Relaxed point defects in Ca2BeN2 (P21/c)

Each is one defect in a periodic cell, named by the atoms that it adds and removes. Nearby atoms may have rearranged, and its site needn't be the most stable one. Unless it was free, the lattice is the bulk crystal's, which may come from another functional.

One Be vacancy (Be19Ca40N40), relaxed in r2SCAN:
99
Lattice="10.1042 0 4.5885 18.6255 0 -2.6126 0 12.7238 0" pbc="T T T"
Ca 18.897 7.841 -2.128
Be 15.318 0.814 -1.612
Ca 15.143 7.713 -1.58
Ca 16.501 10.523 -1.621
N 18.917 0.407 -1.502
N 19.229 1.976 -1.492
Be 11.655 0.732 -1.188
N 20.912 8.512 -1.167
Ca 11.432 7.779 -1.071
N 15.638 2.268 -0.96
Ca 12.962 10.6 -1.037
N 18.364 5.837 -0.796
N 14.736 12.19 -0.823
Be 7.839 0.849 -0.667
Ca 20.074 4.135 -0.651
Ca 21.212 1.097 -0.624
N 11.964 2.221 -0.575
Ca 7.739 7.736 -0.558
N 17.142 8.531 -0.617
Ca 9.184 10.606 -0.593
Be 21.306 7.066 -0.526
N 10.988 12.153 -0.407
N 14.621 5.83 -0.203
N 8.147 2.354 -0.136
Ca 4.001 7.741 -0.052
N 13.438 8.524 -0.107
Be 4.145 0.728 -0.035
Ca 16.346 4.287 0.004
Be 17.584 7.071 0.001
Ca 17.608 1.536 0.077
Ca 5.591 10.603 0.139
N 7.293 12.273 0.202
N 10.907 5.878 0.326
Be 22.252 5.614 0.42
Ca 23.54 8.434 0.444
Ca 22.343 11.278 0.419
Ca 13.927 1.393 0.494
Ca 12.626 4.245 0.509
N 9.714 8.608 0.483
Ca 1.778 10.55 0.478
N 4.484 2.17 0.635
Be 13.831 7.07 0.551
N 25.251 6.841 0.663
N 3.583 12.077 0.711
Ca 10.15 1.383 0.798
N 7.227 5.81 0.806
Be 18.566 5.586 0.885
N 6.008 8.466 0.918
Ca 19.76 8.458 0.946
Ca 18.483 11.375 0.952
Ca 8.962 4.228 1.053
N 22.695 4.201 1.076
Be 10.11 7.131 1.099
N 21.485 6.872 1.184
N 25.277 0.582 1.295
N 3.441 5.803 1.334
N 24.381 10.462 1.439
Ca 27.134 2.111 1.543
N 18.979 4.108 1.457
Be 14.798 5.614 1.513
Ca 16.04 8.446 1.528
Ca 14.806 11.336 1.516
Ca 6.571 1.493 1.553
Ca 5.172 4.23 1.553
Be 6.439 7.042 1.556
N 21.594 0.469 1.711
N 17.776 6.817 1.691
Ca 23.284 2.118 1.875
N 20.459 10.499 1.853
Ca 24.693 4.874 2.048
Be 11.075 5.642 2.032
Ca 12.292 8.471 2.017
Ca 11.064 11.354 1.982
Be 24.662 11.968 2.006
N 15.24 4.172 2.139
N 13.976 6.838 2.242
N 17.825 0.5 2.26
Ca 19.611 2.114 2.424
Ca 20.966 4.925 2.528
Be 7.353 5.57 2.494
N 16.822 10.49 2.504
Be 20.896 11.924 2.498
Ca 8.515 8.53 2.592
Ca 7.863 11.787 2.604
N 11.42 4.152 2.679
N 14.048 0.505 2.844
N 10.266 6.91 2.772
N 9.934 0.555 2.863
N 13.048 10.479 2.946
Ca 15.757 2.134 3.071
N 7.74 4.112 3.121
Ca 17.314 4.819 3.092
Be 17.17 11.961 3.107
Ca 11.783 1.904 3.559
Ca 13.472 4.842 3.627
Be 13.48 11.885 3.624
N 9.635 10.699 3.955
Ca 9.666 5.051 4.106
Be 9.961 12.395 4.234
